Relaxed surfaces of WRe5Nb2N12 (P321)

Miller indices refer to the conventional cell with roughly a = 4.9 Å, c = 10.7 Å. A slab's termination, or an adsorbate's site, needn't be the most stable one. Unless it was free, the lattice is the bulk crystal's, which may come from another functional.

A (10-13) slab with N2Re beyond the crystal's formula (N50Nb8Re21W4, net moment 3.7 μB), relaxed in r2SCAN:
83
Lattice="4.884 0 0 2.442 16.7759 0 0 0 25.9184" pbc="T T F"
N 1.003 5.679 7.128
N 0.985 2.383 7.529
N 3.911 13.503 7.501
N 3.912 10.179 7.917
Re 5.247 4.23 7.998
N 3.264 0.947 8.29
Re 4.555 12.065 8.385
N 3.443 4.617 8.529
Nb 2.226 6.196 8.574
Re 2.534 2.805 8.687
N 1.614 8.649 8.725
N 6.345 12.458 8.921
W 2.354 10.604 9.034
Nb 2.726 13.962 8.984
Re 4.926 1.524 9.231
N 3.277 16.317 9.157
N 3.931 7.463 9.573
N 0.907 3.41 9.746
Re 4.809 9.368 9.652
N 5.812 15.246 10.049
Re 2.502 0.372 10.104
N 3.974 11.26 10.133
N 3.364 2.224 10.411
N 1.57 6.346 10.497
Re 2.372 8.288 10.613
N 1.506 10.124 10.805
N 3.295 14.163 11.011
N 0.855 1.168 11.088
Re 2.492 16.094 11.057
Nb 4.861 3.158 11.547
W 4.803 7.13 11.459
N 4.039 9.042 11.539
N 4.05 5.177 11.583
Nb 4.89 10.991 11.928
Re 4.962 14.928 11.899
N 3.27 0.062 11.971
N 5.757 13.058 12.095
Re 2.378 6.017 12.393
N 1.567 7.92 12.441
N 1.515 4.198 12.583
N 3.369 15.815 12.876
N 3.369 12.118 13.043
Re 2.508 13.967 12.959
N 3.957 6.96 13.336
N 4.009 3.237 13.477
Re 4.82 5.14 13.525
N 5.757 14.875 13.824
N 5.712 11.095 13.947
Nb 2.448 0.166 13.991
Re 4.962 13.005 14.02
N 1.608 5.98 14.336
N 1.597 2.115 14.379
Nb 2.419 7.999 14.372
W 2.361 4.027 14.46
N 3.297 9.99 14.83
Re 2.492 11.839 14.861
N 3.295 13.77 14.908
N 3.948 1.034 15.113
Re 4.814 2.87 15.305
N 4.012 4.811 15.421
N 5.806 8.934 15.508
Re 4.944 10.785 15.815
N 3.974 16.673 15.785
N 5.812 12.688 15.869
N 3.349 7.747 16.173
Re 2.367 1.79 16.266
N 1.489 3.695 16.346
Re 2.484 9.633 16.687
N 3.277 11.617 16.762
W 4.796 0.554 16.885
Nb 2.726 13.971 16.934
N 6.345 15.476 16.998
N 4.056 2.509 17.193
Re 4.976 8.352 17.232
Nb 4.668 4.961 17.344
N 1.001 6.54 17.39
Re 4.555 15.869 17.534
N 5.706 10.21 17.629
Re 2.805 6.927 17.921
N 1.47 0.979 18.001
N 3.427 8.774 18.39
N 3.911 14.43 18.417
N 3.445 5.478 18.791

A (10-13) slab with N4Re beyond the crystal's formula (N52Nb8Re21W4, net moment 4.7 μB), relaxed in r2SCAN:
85
Lattice="4.884 0 0 2.442 16.7759 0 0 0 26.8258" pbc="T T F"
N 3.439 16.032 7.545
N 1.435 4.807 7.613
N 3.419 12.745 8.004
N 3.981 3.515 8.277
N 3.863 6.828 8.34
Re 2.804 14.594 8.44
Re 4.861 5.256 8.544
N 5.692 11.332 8.79
N 5.879 14.976 8.938
Nb 4.639 16.544 9.004
N 1.622 2.108 9.137
Re 4.966 13.193 9.171
W 2.354 4.075 9.278
Nb 2.573 7.495 9.609
N 1.455 6.022 9.736
N 3.269 9.97 9.668
Re 2.475 11.921 9.727
N 3.945 0.997 10.029
Re 4.809 2.874 10.058
N 3.33 13.808 10.211
N 3.973 4.777 10.387
N 5.81 8.895 10.526
Re 4.936 10.783 10.616
N 5.793 12.632 10.899
Re 2.386 1.853 11.047
N 4.016 16.695 10.952
N 1.514 3.683 11.113
N 3.293 7.782 11.497
Re 2.49 9.733 11.558
N 3.286 11.577 11.594
W 4.813 0.721 11.912
N 4.045 2.648 11.951
Nb 2.424 13.536 12.027
N 6.496 15.55 12.044
Nb 4.898 4.656 12.243
Re 4.959 8.554 12.377
N 5.752 6.679 12.541
N 5.707 10.459 12.498
Re 4.825 16.389 12.841
N 1.576 1.526 12.872
N 3.964 14.573 13.041
N 3.372 5.711 13.449
Re 2.507 7.568 13.413
N 3.372 9.425 13.376
N 3.964 0.563 13.785
N 6.46 13.61 13.954
Re 2.383 15.524 13.985
N 0.823 4.677 14.328
N 5.752 8.458 14.285
Re 4.959 6.582 14.449
Nb 4.898 10.48 14.583
Nb 2.424 1.601 14.798
N 4.054 16.362 14.782
N 4.045 12.488 14.875
W 4.813 14.415 14.914
N 3.286 3.559 15.232
Re 2.49 5.404 15.268
N 3.293 7.354 15.328
N 6.398 11.453 15.713
Re 2.386 13.283 15.779
N 0.909 2.504 15.927
N 6.458 15.218 15.873
Re 4.936 4.353 16.21
N 0.926 6.242 16.3
N 3.973 10.36 16.439
N 3.33 1.328 16.615
Re 4.809 12.263 16.768
N 3.945 14.139 16.796
Re 2.475 3.215 17.098
N 1.455 9.114 17.089
N 3.269 5.166 17.157
Nb 2.573 7.642 17.216
W 2.354 11.061 17.548
Re 4.966 1.943 17.655
N 6.506 13.028 17.689
Nb 7.081 15.368 17.822
N 0.995 0.161 17.888
N 0.808 3.804 18.036
Re 4.861 9.881 18.282
Re 2.804 0.543 18.386
N 3.863 8.308 18.486
N 3.981 11.621 18.549
N 3.419 2.392 18.821
N 6.319 10.33 19.212
N 5.881 15.881 19.281

A (10-13) slab with N6Re3 beyond the crystal's formula (N54Nb8Re23W4, net moment 5 μB), relaxed in r2SCAN:
89
Lattice="4.884 0 0 2.442 16.7759 0 0 0 26.9098" pbc="T T F"
N 1.501 4.514 7.345
Re 2.459 6.103 7.515
N 1.825 7.87 7.543
N 3.416 15.997 7.553
N 3.393 12.733 8.088
N 4.002 3.275 8.256
Re 4.775 5.116 8.466
Re 2.778 14.587 8.477
N 3.917 6.87 8.717
N 5.675 11.355 8.901
N 5.855 14.97 8.956
Nb 4.593 16.537 9.034
N 1.621 1.966 9.15
W 2.383 3.951 9.221
N 1.631 5.93 9.324
Nb 2.521 8.069 9.304
Re 4.937 13.217 9.261
N 3.267 10.035 9.77
Re 2.45 11.965 9.827
Re 4.822 2.788 10.037
N 3.937 0.926 10.069
N 4.036 4.695 10.287
N 3.286 13.847 10.275
N 5.785 8.949 10.655
Re 4.928 10.837 10.741
N 5.771 12.69 10.994
N 4.011 16.659 11.001
Re 2.386 1.816 11.061
N 1.518 3.659 11.077
N 3.241 7.887 11.572
Re 2.465 9.781 11.708
N 3.282 11.625 11.704
W 4.81 0.7 11.944
N 4.049 2.628 11.943
Nb 2.433 13.533 12.123
N 6.496 15.536 12.096
Nb 4.899 4.644 12.189
N 5.707 6.71 12.53
Re 4.906 8.594 12.476
N 5.679 10.498 12.637
N 1.569 1.522 12.895
Re 4.826 16.381 12.877
N 3.968 14.572 13.089
N 3.338 5.688 13.386
Re 2.473 7.568 13.455
N 3.338 9.449 13.524
N 3.968 0.565 13.821
N 6.453 13.615 14.015
Re 2.384 15.532 14.033
N 0.795 4.639 14.273
Re 4.906 6.543 14.434
N 5.707 8.426 14.38
Nb 4.899 10.492 14.721
Nb 2.433 1.603 14.787
N 4.054 16.377 14.814
N 4.049 12.508 14.967
W 4.81 14.436 14.966
N 3.282 3.512 15.206
Re 2.465 5.356 15.201
N 3.241 7.25 15.337
N 6.402 11.478 15.832
Re 2.386 13.321 15.849
N 0.887 2.447 15.915
N 6.453 15.253 15.909
Re 4.928 4.3 16.169
N 0.901 6.188 16.255
N 3.286 1.29 16.634
N 4.036 10.441 16.623
N 3.937 14.21 16.84
Re 4.822 12.349 16.873
Re 2.45 3.171 17.083
N 3.267 5.101 17.139
Re 4.937 1.919 17.649
Nb 2.521 7.067 17.606
N 1.631 9.206 17.585
W 2.383 11.185 17.689
N 6.505 13.171 17.76
Nb 7.035 15.375 17.876
N 0.971 0.166 17.954
N 0.791 3.781 18.009
N 3.917 8.266 18.193
Re 2.778 0.549 18.433
Re 4.775 10.02 18.444
N 4.002 11.862 18.653
N 3.393 2.403 18.822
N 1.825 7.266 19.366
Re 2.459 9.033 19.394
N 5.858 15.915 19.357
N 6.385 10.623 19.564
